Relaxed structures from a DFT study of Cd on Al's site in Al2O3 (R-3c)

They can include metastable forms and reference structures, such as a clean host or a free molecule. Learned potentials proposed many of the starting structures, and made any amorphous part.

A periodic cell (Al75CdO114, charge +1, net moment 2 μB), relaxed in HSE06:
190
Lattice="4.7596 10.9917 -4.3321 7.1393 -9.6178 -4.3321 -11.8989 -1.374 -4.3321" pbc="T T T"
Cd 0 0 -11.138
Al 0.013 -2.829 -10.59
Al -2.457 1.402 -10.59
Al 2.443 1.426 -10.59
O -3.111 -5.377 -9.752
O 6.211 -0.005 -9.752
O -3.102 5.382 -9.752
O -0.928 -4.143 -9.743
O -3.114 -2.858 -9.748
O 1.656 -2.867 -9.741
O 4.031 -1.268 -9.748
O -3.311 -0.002 -9.741
O 4.051 1.268 -9.743
O -3.124 2.874 -9.743
O 1.654 2.868 -9.741
O -0.918 4.125 -9.748
O -0.714 -1.36 -9.635
O 1.534 0.061 -9.635
O -0.821 1.298 -9.635
Al -4.758 -5.473 -8.908
Al 0.002 -5.507 -8.897
Al -2.431 -1.38 -8.871
Al 2.41 -1.415 -8.871
Al 7.118 -1.384 -8.908
Al -4.77 2.751 -8.897
Al 0.019 2.794 -8.871
Al 4.767 2.755 -8.897
Al -2.362 6.856 -8.908
Al -4.779 -8.182 -8.457
Al 9.474 -0.048 -8.457
Al -4.697 8.229 -8.457
Al -2.379 -4.126 -8.424
Al 2.379 -4.138 -8.42
Al -4.774 0.008 -8.42
Al 4.762 0.003 -8.424
Al -2.384 4.123 -8.424
Al 2.393 4.13 -8.42
Al 0 0 -8.335
O -3.725 -9.435 -7.615
O -6.409 -8.368 -7.568
O -1.614 -8.329 -7.574
O 0.734 -6.753 -7.581
O -4.028 -6.732 -7.588
O -6.214 -5.493 -7.585
O -1.454 -5.491 -7.579
O 3.306 -5.5 -7.581
O -4.03 -4.223 -7.585
O 0.729 -4.234 -7.578
O 5.488 -4.235 -7.583
O -6.412 -2.636 -7.583
O -1.654 -2.637 -7.576
O 3.107 -2.646 -7.576
O 7.863 -2.635 -7.585
O -3.845 -1.369 -7.576
O 0.931 -1.379 -7.558
O 5.671 -1.379 -7.585
O 10.451 -1.366 -7.568
O -6.416 -0.114 -7.581
O -1.66 -0.117 -7.558
O 3.11 -0.114 -7.576
O 7.843 -0.122 -7.588
O -4.032 1.485 -7.578
O 0.728 1.495 -7.558
O 5.481 1.486 -7.579
O 10.032 1.491 -7.616
O -6.216 2.74 -7.581
O 3.301 2.748 -7.578
O -1.457 2.75 -7.576
O 8.019 2.767 -7.574
O -4.029 4.004 -7.579
O 0.737 4.014 -7.576
O 5.481 4.012 -7.581
O -6.407 5.561 -7.574
O -1.642 5.601 -7.585
O 3.109 5.613 -7.581
O -3.817 6.853 -7.588
O 0.923 6.87 -7.583
O -6.308 7.943 -7.616
O -1.65 8.128 -7.585
O -4.043 9.734 -7.568
Al -7.134 -6.861 -6.74
Al 2.38 -6.871 -6.74
Al -2.378 -6.85 -6.74
Al 0 -2.757 -6.726
Al 4.759 -2.751 -6.738
Al -4.763 -2.746 -6.738
Al 9.508 -2.748 -6.74
Al -7.141 1.373 -6.74
Al -2.388 1.378 -6.726
Al 2.387 1.378 -6.726
Al 7.12 1.365 -6.74
Al -4.743 5.484 -6.74
Al 0.003 5.497 -6.738
Al 4.759 5.496 -6.74
Al -2.375 9.608 -6.74
Al 2.365 -9.618 -6.267
Al -4.756 -5.49 -6.262
Al 0.002 -5.495 -6.253
Al 4.758 -5.49 -6.264
Al -7.134 -1.376 -6.264
Al 7.131 -1.374 -6.262
Al -4.76 2.745 -6.253
Al 4.756 2.749 -6.253
Al -9.512 2.76 -6.267
Al -2.377 6.863 -6.262
Al 2.375 6.865 -6.264
Al 7.146 6.858 -6.267
Al -2.38 -1.372 -6.235
Al 2.377 -1.376 -6.235
Al 0.002 2.747 -6.235
O 4.013 -9.734 -5.443
O 1.649 -8.128 -5.418
O 6.414 -8.136 -5.388
O -0.921 -6.866 -5.409
O 3.833 -6.862 -5.418
O -3.107 -5.604 -5.416
O 1.652 -5.605 -5.414
O 6.409 -5.597 -5.417
O -5.483 -4.01 -5.418
O -0.729 -4.008 -5.413
O 4.032 -4.009 -5.419
O -8.052 -2.752 -5.417
O -3.301 -2.747 -5.414
O 1.456 -2.749 -5.407
O 6.213 -2.743 -5.418
O -10.253 -1.487 -5.388
O -5.488 -1.488 -5.419
O -0.728 -1.486 -5.407
O 4.029 -1.485 -5.414
O -7.86 0.11 -5.418
O -3.109 0.113 -5.407
O 1.65 0.113 -5.407
O 6.406 0.112 -5.416
O -10.437 1.391 -5.443
O -5.68 1.371 -5.414
O -0.924 1.373 -5.407
O 3.835 1.373 -5.413
O -7.864 2.635 -5.418
O -3.107 2.635 -5.413
O 1.652 2.635 -5.407
O 6.406 2.635 -5.409
O -5.486 4.23 -5.409
O -0.729 4.232 -5.414
O 4.027 4.233 -5.414
O -3.3 5.492 -5.416
O 1.455 5.496 -5.419
O 6.213 5.492 -5.418
O -0.732 6.752 -5.418
O 4.025 6.751 -5.418
O 1.642 8.349 -5.417
O 6.423 8.343 -5.443
O 3.838 9.623 -5.388
Al 4.728 -8.236 -4.607
Al -2.381 -4.12 -4.574
Al 2.383 -4.119 -4.575
Al -9.497 0.023 -4.607
Al -4.759 -0.005 -4.575
Al 0 0 -4.564
Al 4.758 -0.002 -4.574
Al -2.378 4.121 -4.574
Al 2.375 4.123 -4.575
Al 4.768 8.212 -4.607
Al 2.363 -6.854 -4.095
Al 0 -2.751 -4.084
Al -4.759 -2.749 -4.094
Al 4.76 -2.747 -4.094
Al -7.118 1.38 -4.095
Al -2.383 1.375 -4.084
Al 2.381 1.375 -4.084
Al -0.002 5.496 -4.094
Al 4.753 5.473 -4.095
O 3.113 -5.382 -3.252
O 0.923 -4.126 -3.251
O 3.113 -2.862 -3.257
O -4.036 -1.265 -3.257
O -6.218 -0.005 -3.252
O -4.035 1.263 -3.251
O 3.111 2.862 -3.251
O 0.921 4.127 -3.257
O 3.104 5.387 -3.252
O -1.651 -2.856 -3.242
O 0.725 -1.262 -3.24
O -1.456 0.002 -3.24
O 3.298 -0.002 -3.242
O 0.729 1.259 -3.24
O -1.648 2.857 -3.242
Al -2.39 -1.368 -2.421
Al 2.379 -1.385 -2.421
Al 0.009 2.753 -2.421
Al 0 0 -1.921

A periodic cell (Al75CdO114, charge -1), relaxed in HSE06:
190
Lattice="4.7596 10.9917 -4.3321 7.1393 -9.6178 -4.3321 -11.8989 -1.374 -4.3321" pbc="T T T"
Al 0 0 -11.084
Al -0.014 -2.752 -10.587
Al -2.375 1.388 -10.587
Al 2.39 1.363 -10.587
O 1.646 -2.858 -9.756
O -0.73 -1.259 -9.755
O -3.297 0.003 -9.756
O 1.455 -0.003 -9.755
O -0.725 1.261 -9.755
O 1.652 2.854 -9.756
O -3.098 -5.382 -9.741
O -0.919 -4.128 -9.734
O -3.114 -2.862 -9.739
O 4.035 -1.267 -9.739
O 6.21 0.007 -9.741
O 4.035 1.267 -9.734
O -3.115 2.86 -9.734
O -0.92 4.127 -9.738
O -3.111 5.373 -9.741
Al -4.754 -5.459 -8.905
Al 0.001 -5.497 -8.903
Al -2.38 -1.374 -8.905
Al 2.38 -1.375 -8.906
Al 7.105 -1.388 -8.905
Al -4.761 2.747 -8.903
Al 0.001 2.748 -8.905
Al 4.76 2.749 -8.903
Al -2.35 6.847 -8.905
Al -4.789 -8.198 -8.422
Al -2.37 -4.121 -8.42
Al 2.377 -4.12 -8.423
Al -4.756 0.001 -8.423
Al 0 0 -8.43
Al 4.753 0.007 -8.42
Al 9.494 -0.049 -8.422
Al -2.383 4.112 -8.42
Al 2.379 4.118 -8.423
Al -4.705 8.246 -8.422
O -3.84 -9.621 -7.61
O -1.638 -8.352 -7.58
O 0.731 -6.755 -7.58
O -4.027 -6.748 -7.575
O -6.215 -5.481 -7.568
O -1.457 -5.5 -7.578
O 3.293 -5.487 -7.581
O -4.023 -4.23 -7.581
O 0.724 -4.236 -7.59
O 5.478 -4.222 -7.59
O -6.395 -2.633 -7.59
O -1.648 -2.636 -7.588
O 3.107 -2.633 -7.59
O 7.854 -2.642 -7.568
O -3.833 -1.375 -7.59
O 0.924 -1.374 -7.596
O 5.674 -1.369 -7.581
O -6.398 -0.109 -7.581
O -1.651 -0.113 -7.596
O 3.107 -0.109 -7.588
O 7.857 -0.115 -7.575
O -4.03 1.49 -7.59
O 0.728 1.486 -7.596
O 5.492 1.488 -7.578
O 10.252 1.484 -7.61
O -6.215 2.744 -7.58
O -1.459 2.745 -7.588
O 3.306 2.744 -7.59
O 8.052 2.756 -7.58
O -4.034 4.011 -7.578
O 0.726 4.007 -7.59
O 5.484 4.01 -7.58
O -6.413 5.594 -7.58
O -1.651 5.598 -7.581
O 3.105 5.595 -7.581
O -3.83 6.861 -7.575
O 0.917 6.855 -7.59
O -6.412 8.135 -7.61
O -1.639 8.122 -7.567
O -6.43 -8.328 -7.53
O 10.428 -1.405 -7.53
O -3.997 9.732 -7.53
Al -7.148 -6.852 -6.724
Al -2.377 -6.872 -6.736
Al 2.382 -6.863 -6.737
Al 9.508 -2.765 -6.724
Al -4.752 -2.744 -6.738
Al 0.003 -2.744 -6.742
Al 4.752 -2.743 -6.738
Al -7.134 1.368 -6.737
Al -2.377 1.369 -6.742
Al 2.375 1.373 -6.742
Al 7.14 1.377 -6.736
Al -4.762 5.494 -6.736
Al 0 5.487 -6.738
Al 4.752 5.493 -6.737
Al -2.36 9.616 -6.724
Al 2.387 -9.615 -6.261
Al -4.754 -5.499 -6.257
Al -0.003 -5.494 -6.259
Al 4.769 -5.487 -6.252
Al -7.136 -1.387 -6.252
Al -2.369 -1.369 -6.254
Al 2.37 -1.368 -6.254
Al 7.139 -1.368 -6.257
Al -9.52 2.74 -6.261
Al -4.755 2.749 -6.259
Al -0.001 2.736 -6.254
Al 4.759 2.743 -6.259
Al -2.385 6.866 -6.257
Al 2.367 6.873 -6.252
Al 7.133 6.875 -6.261
O 1.467 -2.776 -5.457
O -3.137 0.118 -5.457
O 1.671 2.657 -5.456
O 4.033 -9.728 -5.419
O 1.649 -8.131 -5.414
O 6.271 -7.858 -5.368
O -0.921 -6.873 -5.417
O 3.802 -6.84 -5.407
O -3.103 -5.613 -5.417
O 1.637 -5.603 -5.413
O 6.42 -5.507 -5.426
O -5.465 -4.018 -5.411
O -0.732 -4.018 -5.421
O 4.031 -4.003 -5.417
O -7.978 -2.807 -5.426
O -3.297 -2.747 -5.419
O 6.212 -2.724 -5.411
O -9.941 -1.502 -5.368
O -5.482 -1.49 -5.417
O -0.719 -1.495 -5.437
O 4.027 -1.482 -5.419
O -7.825 0.127 -5.407
O 1.654 0.124 -5.437
O 6.412 0.119 -5.417
O -10.44 1.371 -5.419
O -5.67 1.383 -5.413
O -0.934 1.37 -5.437
O 3.845 1.375 -5.421
O -7.865 2.637 -5.414
O -3.113 2.642 -5.421
O 6.412 2.638 -5.417
O -5.491 4.234 -5.417
O -0.73 4.228 -5.419
O 4.034 4.219 -5.413
O -3.309 5.493 -5.417
O 1.451 5.492 -5.417
O 6.217 5.492 -5.414
O -0.747 6.741 -5.411
O 4.023 6.712 -5.407
O 1.559 8.312 -5.426
O 6.408 8.356 -5.419
O 3.67 9.36 -5.368
Al 4.712 -8.216 -4.557
Al -2.378 -4.125 -4.57
Al 2.38 -4.117 -4.577
Al -9.47 0.027 -4.557
Al -4.756 -0.003 -4.578
Al 4.761 0.003 -4.57
Al -2.383 4.121 -4.57
Al 2.375 4.12 -4.578
Al 4.759 8.188 -4.557
Al 0 0 -4.5
Al 2.365 -6.854 -4.092
Al -4.756 -2.753 -4.09
Al 0.006 -2.752 -4.109
Al 4.762 -2.743 -4.09
Al -7.118 1.379 -4.092
Al -2.386 1.37 -4.109
Al 2.38 1.38 -4.109
Al -0.006 5.495 -4.09
Al 4.753 5.474 -4.092
O 0.813 -1.319 -3.361
O -1.549 -0.045 -3.361
O 0.736 1.363 -3.361
O 0.919 -4.131 -3.253
O -1.659 -2.884 -3.263
O 3.119 -2.87 -3.253
O -4.045 -1.267 -3.253
O 3.327 0.004 -3.263
O -4.037 1.269 -3.252
O -1.668 2.879 -3.263
O 3.118 2.861 -3.252
O 0.926 4.136 -3.253
O 3.103 -5.38 -3.245
O -6.21 0.003 -3.245
O 3.108 5.376 -3.245
Al -2.383 -1.385 -2.427
Al 2.39 -1.372 -2.427
Al -0.008 2.756 -2.427
Cd 0 0 -1.635

A periodic cell (Al75CdO114, net moment 1 μB), relaxed in HSE06:
190
Lattice="4.7596 10.9917 -4.3321 7.1393 -9.6178 -4.3321 -11.8989 -1.374 -4.3321" pbc="T T T"
Cd -0.012 0.001 -11.22
Al 0.008 -2.795 -10.572
Al -2.45 1.381 -10.614
Al 2.408 1.384 -10.558
O -3.109 -5.378 -9.751
O 6.212 -0.005 -9.752
O -3.102 5.38 -9.752
O -0.927 -4.141 -9.742
O -3.114 -2.859 -9.746
O 1.662 -2.869 -9.738
O 4.039 -1.269 -9.743
O -3.322 -0.003 -9.739
O -0.815 1.303 -9.661
O 4.052 1.265 -9.74
O -3.121 2.868 -9.748
O 1.656 2.873 -9.738
O -0.918 4.126 -9.748
O -0.721 -1.361 -9.638
O 1.553 0.052 -9.604
Al -4.755 -5.477 -8.907
Al 0.005 -5.503 -8.9
Al -2.4 -1.378 -8.882
Al 2.402 -1.38 -8.878
Al 7.119 -1.381 -8.906
Al -4.766 2.746 -8.903
Al 0.016 2.78 -8.879
Al 4.761 2.752 -8.902
Al -2.362 6.854 -8.906
Al -4.772 -8.191 -8.45
Al -4.697 8.23 -8.454
Al -2.377 -4.124 -8.42
Al 2.381 -4.126 -8.422
Al -4.767 0.002 -8.424
Al 0.029 -0.013 -8.41
Al 4.76 0.001 -8.416
Al 9.466 -0.024 -8.444
Al -2.383 4.119 -8.427
Al 2.388 4.128 -8.423
O -3.701 -9.413 -7.621
O -6.413 -8.361 -7.577
O -1.591 -8.329 -7.57
O -4.026 -6.728 -7.589
O 0.739 -6.749 -7.584
O -6.215 -5.494 -7.584
O -1.453 -5.494 -7.579
O 3.307 -5.497 -7.583
O -4.031 -4.223 -7.584
O 0.73 -4.233 -7.578
O 5.49 -4.237 -7.582
O -6.41 -2.636 -7.58
O -1.66 -2.648 -7.558
O 3.112 -2.645 -7.575
O 7.866 -2.638 -7.584
O -3.841 -1.371 -7.578
O 5.672 -1.385 -7.583
O 10.447 -1.363 -7.572
O -6.413 -0.115 -7.579
O -1.646 -0.118 -7.569
O 7.827 -0.127 -7.589
O -4.029 1.484 -7.579
O 0.722 1.497 -7.558
O 5.479 1.489 -7.578
O 9.966 1.502 -7.636
O -6.214 2.739 -7.582
O 3.297 2.747 -7.577
O -1.459 2.752 -7.576
O 7.98 2.796 -7.571
O -4.029 4.005 -7.581
O 0.734 4.015 -7.577
O 5.468 4.018 -7.583
O -6.412 5.556 -7.572
O -1.642 5.6 -7.585
O 3.105 5.614 -7.58
O -3.814 6.851 -7.589
O 0.921 6.871 -7.582
O -6.299 7.928 -7.627
O -1.649 8.127 -7.584
O -4.036 9.727 -7.57
O 0.936 -1.381 -7.548
O 3.138 -0.122 -7.536
Al -7.135 -6.869 -6.742
Al -2.373 -6.868 -6.742
Al 2.382 -6.869 -6.742
Al 0.002 -2.75 -6.73
Al 4.758 -2.753 -6.737
Al -4.759 -2.745 -6.739
Al 9.513 -2.742 -6.738
Al -7.139 1.372 -6.739
Al -2.377 1.368 -6.739
Al 2.382 1.37 -6.734
Al 7.122 1.375 -6.744
Al -4.752 5.487 -6.739
Al 0.002 5.495 -6.738
Al 4.755 5.498 -6.74
Al -2.379 9.611 -6.734
Al 2.359 -9.617 -6.274
Al -4.753 -5.493 -6.262
Al 0 -5.493 -6.256
Al 4.759 -5.495 -6.263
Al -7.135 -1.375 -6.263
Al 7.132 -1.372 -6.261
Al -4.755 2.744 -6.257
Al 4.752 2.749 -6.255
Al -9.51 2.761 -6.267
Al -2.379 6.864 -6.26
Al 2.373 6.87 -6.262
Al 7.145 6.858 -6.268
Al -2.375 -1.375 -6.248
Al 2.382 -1.373 -6.241
Al 0.003 2.742 -6.244
O 3.998 -9.734 -5.467
O -10.433 1.397 -5.451
O 1.641 -8.125 -5.427
O 6.412 -8.135 -5.391
O -0.921 -6.863 -5.408
O 3.83 -6.864 -5.423
O -3.106 -5.602 -5.416
O 1.65 -5.601 -5.415
O 6.411 -5.597 -5.418
O -5.483 -4.011 -5.418
O -0.727 -4.009 -5.409
O 4.034 -4.012 -5.418
O -8.05 -2.755 -5.418
O -3.303 -2.747 -5.413
O 1.458 -2.748 -5.404
O 6.216 -2.745 -5.417
O -10.249 -1.485 -5.388
O -5.489 -1.488 -5.42
O -0.728 -1.487 -5.403
O 4.032 -1.492 -5.403
O -7.858 0.112 -5.419
O -3.106 0.11 -5.414
O 1.651 0.113 -5.401
O 6.401 0.11 -5.416
O -5.677 1.371 -5.416
O -0.923 1.373 -5.407
O 3.835 1.377 -5.405
O -7.86 2.637 -5.422
O -3.104 2.634 -5.416
O 1.651 2.636 -5.407
O 6.397 2.635 -5.405
O -5.482 4.228 -5.41
O -0.728 4.23 -5.415
O 4.025 4.234 -5.414
O -3.297 5.49 -5.418
O 1.456 5.497 -5.419
O 6.213 5.49 -5.42
O -0.731 6.751 -5.418
O 4.025 6.752 -5.419
O 6.423 8.34 -5.448
O 1.64 8.351 -5.416
O 3.837 9.625 -5.391
Al 4.712 -8.251 -4.596
Al -2.381 -4.12 -4.574
Al 2.384 -4.116 -4.575
Al -9.495 0.035 -4.584
Al -4.755 -0.006 -4.579
Al 0 0 -4.566
Al 4.757 -0.001 -4.573
Al -2.378 4.12 -4.574
Al 2.374 4.123 -4.575
Al 4.766 8.214 -4.598
Al 2.352 -6.848 -4.095
Al -4.76 -2.75 -4.095
Al -0.001 -2.749 -4.086
Al 4.761 -2.747 -4.093
Al -7.115 1.381 -4.092
Al -2.381 1.375 -4.091
Al 2.382 1.376 -4.087
Al -0.001 5.496 -4.094
Al 4.755 5.474 -4.092
O 3.109 -5.376 -3.253
O 0.92 -4.125 -3.251
O 3.114 -2.861 -3.256
O -4.036 -1.267 -3.266
O -6.214 -0.008 -3.254
O -4.037 1.266 -3.261
O 3.113 2.864 -3.253
O 0.921 4.127 -3.26
O 3.103 5.387 -3.252
O -1.653 -2.855 -3.241
O 0.725 -1.261 -3.24
O -1.455 0.003 -3.244
O 3.299 -0.002 -3.241
O 0.73 1.26 -3.241
O -1.647 2.857 -3.244
Al -2.393 -1.364 -2.416
Al 2.377 -1.384 -2.417
Al 0.011 2.752 -2.415
Al 0 0.002 -1.917

A periodic cell (Al75CdO114, net moment 1 μB), relaxed in HSE06:
190
Lattice="4.7596 10.9917 -4.3321 7.1393 -9.6178 -4.3321 -11.8989 -1.374 -4.3321" pbc="T T T"
Al -0.002 0.001 -11.079
Al -0.015 -2.754 -10.58
Al -2.378 1.385 -10.581
Al 2.387 1.367 -10.58
O 1.646 -2.859 -9.755
O -0.73 -1.259 -9.752
O -3.298 0.002 -9.753
O 1.455 -0.003 -9.756
O -0.726 1.262 -9.755
O 1.651 2.856 -9.756
O -3.1 -5.386 -9.742
O -0.92 -4.129 -9.73
O -3.114 -2.863 -9.735
O 4.033 -1.266 -9.745
O 6.21 0.005 -9.743
O 4.034 1.266 -9.74
O -3.114 2.861 -9.737
O -0.924 4.128 -9.744
O -3.114 5.381 -9.744
Al -4.753 -5.471 -8.905
Al 0.002 -5.497 -8.901
Al -2.381 -1.375 -8.906
Al 2.38 -1.375 -8.91
Al 7.106 -1.388 -8.902
Al -4.76 2.747 -8.903
Al 4.76 2.75 -8.904
Al -0.001 2.75 -8.909
Al -2.363 6.855 -8.904
Al -4.777 -8.206 -8.412
Al -2.372 -4.121 -8.417
Al 2.378 -4.122 -8.422
Al -4.757 0.001 -8.422
Al 0 0 -8.431
Al 4.757 0.006 -8.422
Al 9.502 -0.046 -8.401
Al -2.383 4.117 -8.422
Al 2.38 4.119 -8.423
Al -4.731 8.235 -8.398
O -3.838 -9.619 -7.608
O -1.639 -8.349 -7.579
O 0.733 -6.754 -7.578
O -4.026 -6.75 -7.578
O -6.214 -5.488 -7.575
O -1.455 -5.498 -7.576
O 3.299 -5.491 -7.58
O -4.026 -4.232 -7.58
O 0.728 -4.234 -7.583
O 5.483 -4.229 -7.588
O -6.402 -2.634 -7.586
O -1.648 -2.634 -7.583
O 3.108 -2.635 -7.587
O 7.857 -2.641 -7.57
O -3.833 -1.371 -7.581
O 0.924 -1.374 -7.593
O 5.676 -1.372 -7.582
O -6.403 -0.11 -7.579
O -1.651 -0.113 -7.59
O 3.109 -0.111 -7.592
O 7.859 -0.116 -7.574
O -4.028 1.485 -7.581
O 0.728 1.487 -7.595
O 5.492 1.487 -7.579
O 10.251 1.485 -7.606
O -6.212 2.743 -7.578
O -1.457 2.748 -7.589
O 3.308 2.745 -7.593
O 8.053 2.753 -7.578
O -4.033 4.009 -7.578
O 0.725 4.01 -7.592
O 5.486 4.01 -7.579
O -6.412 5.596 -7.581
O -1.655 5.603 -7.583
O 3.105 5.598 -7.581
O -3.835 6.861 -7.577
O 0.917 6.857 -7.592
O -6.417 8.135 -7.605
O -1.648 8.126 -7.576
O -6.425 -8.337 -7.546
O 10.429 -1.405 -7.529
O -4.01 9.732 -7.548
Al -2.373 1.374 -6.752
Al 2.381 1.377 -6.755
Al -7.146 -6.856 -6.729
Al -2.376 -6.867 -6.733
Al 2.38 -6.863 -6.734
Al 9.508 -2.766 -6.723
Al -4.754 -2.746 -6.739
Al 0.004 -2.744 -6.749
Al 4.757 -2.747 -6.741
Al -7.134 1.372 -6.737
Al 7.138 1.374 -6.734
Al -4.763 5.49 -6.734
Al -0.004 5.49 -6.742
Al 4.754 5.491 -6.735
Al -2.366 9.617 -6.728
Al 2.381 -9.614 -6.255
Al -4.758 -5.496 -6.257
Al -0.002 -5.494 -6.257
Al 4.762 -5.489 -6.254
Al -7.127 -1.372 -6.258
Al -2.373 -1.374 -6.257
Al 2.383 -1.373 -6.266
Al 7.14 -1.372 -6.255
Al -9.512 2.745 -6.262
Al -4.757 2.749 -6.258
Al 0.005 2.748 -6.263
Al 4.763 2.744 -6.259
Al -2.385 6.867 -6.257
Al 2.37 6.855 -6.252
Al 7.132 6.868 -6.258
O 1.675 2.657 -5.461
O 4.034 -9.734 -5.419
O 1.65 -8.129 -5.413
O 6.302 -7.914 -5.376
O -0.922 -6.87 -5.416
O 3.814 -6.851 -5.408
O -3.107 -5.612 -5.417
O 1.642 -5.603 -5.412
O 6.418 -5.544 -5.427
O -5.479 -4.013 -5.415
O -0.733 -4.012 -5.419
O 4.032 -4.006 -5.418
O -8.017 -2.775 -5.425
O 1.463 -2.761 -5.436
O -3.299 -2.747 -5.417
O 6.214 -2.735 -5.413
O -10.014 -1.491 -5.37
O -5.482 -1.487 -5.415
O -0.72 -1.484 -5.427
O 4.03 -1.485 -5.418
O -7.839 0.123 -5.407
O -3.113 0.113 -5.421
O 1.664 0.12 -5.448
O 6.414 0.115 -5.414
O -10.442 1.368 -5.427
O -5.67 1.378 -5.411
O -0.935 1.374 -5.44
O 3.847 1.373 -5.421
O -7.863 2.635 -5.412
O -3.11 2.644 -5.419
O 6.414 2.636 -5.414
O -5.49 4.233 -5.415
O -0.73 4.229 -5.419
O 4.035 4.22 -5.414
O -3.309 5.496 -5.417
O 1.45 5.49 -5.419
O 6.217 5.493 -5.412
O -0.746 6.744 -5.413
O 4.023 6.715 -5.407
O 1.568 8.308 -5.426
O 6.404 8.366 -5.424
O 3.681 9.381 -5.36
Al -2.386 -4.127 -4.572
Al 2.383 -4.121 -4.576
Al -4.758 -0.004 -4.569
Al 0.024 0.02 -4.586
Al 4.764 -0.001 -4.574
Al -2.381 4.132 -4.574
Al 2.379 4.122 -4.581
Al 4.754 8.186 -4.552
Al 4.707 -8.229 -4.546
Al -9.475 0.047 -4.542
Al 2.366 -6.857 -4.089
Al -4.762 -2.754 -4.093
Al -0.008 -2.768 -4.114
Al 4.768 -2.748 -4.096
Al -7.117 1.382 -4.09
Al -2.399 1.402 -4.117
Al 2.396 1.39 -4.119
Al -0.002 5.499 -4.095
Al 4.756 5.474 -4.09
O 0.818 -1.304 -3.355
O 0.732 1.372 -3.393
O -1.658 -2.878 -3.257
O 3.123 -2.873 -3.254
O -1.536 -0.054 -3.336
O 3.316 0.005 -3.258
O -1.66 2.87 -3.258
O 3.119 2.863 -3.253
O 0.931 4.142 -3.257
O 3.103 -5.381 -3.245
O 0.919 -4.126 -3.25
O -4.044 -1.269 -3.248
O -6.21 0.003 -3.244
O -4.032 1.268 -3.249
O 3.11 5.377 -3.244
Al -2.42 -1.43 -2.383
Al 2.427 -1.391 -2.422
Al 0.007 2.777 -2.44
Cd -0.006 -0.011 -1.777
